Relaxed surfaces of Ba2ThCu2S5 (C2/m)

Miller indices refer to the conventional cell with roughly a = 13.7 Å, b = 4.1 Å, c = 9.4 Å, beta = 116.0°. A slab's termination, or an adsorbate's site, needn't be the most stable one. Unless it was free, the lattice is the bulk crystal's, which may come from another functional.

A (10-1) slab (6 Ba, 6 Cu, 15 S and 3 Th atoms), relaxed in r2SCAN:
30
Lattice="4.1279 0 0 0 12.8398 0 0 0 29.3235" pbc="T T F"
Cu 0 6.425 8.23
S 0 4.111 8.541
S 2.064 7.403 8.582
S 2.064 11.529 9.976
Th 2.064 5.042 10.117
Ba 0 0.93 10.216
Ba 0 9.217 10.307
S 2.064 2.778 11.707
S 0 6.08 11.802
Cu 2.064 11.515 12.281
Cu 0 3.798 12.375
S 2.064 9.259 12.995
S 0 12.5 13.136
Ba 2.064 6.09 14.499
S 0 3.798 14.662
Th 0 10.218 14.662
Ba 2.064 1.507 14.825
S 0 7.936 16.188
S 2.064 11.178 16.328
Cu 0 3.798 16.948
Cu 2.064 8.921 17.043
S 0 1.517 17.522
S 2.064 4.819 17.617
Ba 0 11.22 19.016
Ba 0 6.667 19.107
Th 2.064 2.554 19.206
S 2.064 8.907 19.348
S 2.064 0.193 20.741
S 0 3.486 20.783
Cu 0 1.172 21.094

A (31-1) slab (8 Ba, 8 Cu, 20 S and 4 Th atoms), relaxed in r2SCAN:
40
Lattice="9.1966 0 0 3.4493 8.5497 0 0 0 27.1664" pbc="T T F"
Cu 2.696 0.147 8.558
S 3.572 2.201 8.616
Ba 4.789 5.072 8.638
S 7.28 6.811 8.745
S 3.912 8.454 8.816
Th 10.07 2.565 9.141
S 10.628 5.332 9.321
Ba 6.242 0.056 9.394
S 7.429 3.171 9.413
Cu 8.369 5.262 10.075
Cu 3.587 2.63 10.95
Ba 5.745 7.645 11.582
S 4.536 4.702 11.699
S 1.379 2.453 11.815
S 4.747 0.926 11.974
Th 11.036 5.252 12.063
S 11.507 8.007 12.331
S 8.351 5.76 12.424
Ba 7.145 2.776 12.549
Cu 9.301 7.825 13.14
Cu 4.527 5.253 14.026
Ba 3.234 1.753 14.618
S 5.478 7.318 14.743
S 2.321 5.072 14.835
Th 11.989 7.826 15.104
S 5.632 3.603 15.192
S 9.001 2.076 15.352
S 9.293 8.376 15.467
Ba 8.084 5.434 15.585
Cu 6.792 1.899 16.217
Cu 5.459 7.816 17.091
S 2.951 1.358 17.754
Ba 4.137 4.472 17.772
S 3.201 7.746 17.846
Th 9.506 1.964 18.026
S 9.917 4.625 18.351
S 6.549 6.267 18.421
Ba 9.04 8.006 18.528
S 6.808 2.328 18.55
Cu 7.683 4.382 18.609

A (100) slab (6 Ba, 6 Cu, 15 S and 3 Th atoms), relaxed in r2SCAN:
30
Lattice="4.1279 0 0 0 9.4387 0 0 0 32.4717" pbc="T T F"
S 0 1.203 8.242
Ba 0 7.519 8.362
S 2.064 4.942 8.53
Cu 2.064 0.913 9.381
Th 0 3.432 9.811
S 2.064 8.217 10.337
Cu 2.064 5.914 10.668
S 2.064 2.249 11.344
S 0 5.463 11.748
Ba 0 9.222 12.353
Ba 2.064 4.59 13.998
S 2.064 7.98 14.446
S 0 1.957 14.842
Cu 0 7.55 15.588
Th 2.064 0.63 16.236
S 0 5.349 16.236
Cu 0 3.149 16.884
S 0 8.742 17.63
S 2.064 2.719 18.026
Ba 2.064 6.109 18.474
Ba 0 1.477 20.119
S 0 5.236 20.724
S 2.064 8.45 21.128
Cu 2.064 4.785 21.803
S 2.064 2.482 22.135
Th 0 7.267 22.661
Cu 2.064 0.348 23.091
S 2.064 5.757 23.942
Ba 0 3.18 24.11
S 0 0.058 24.229
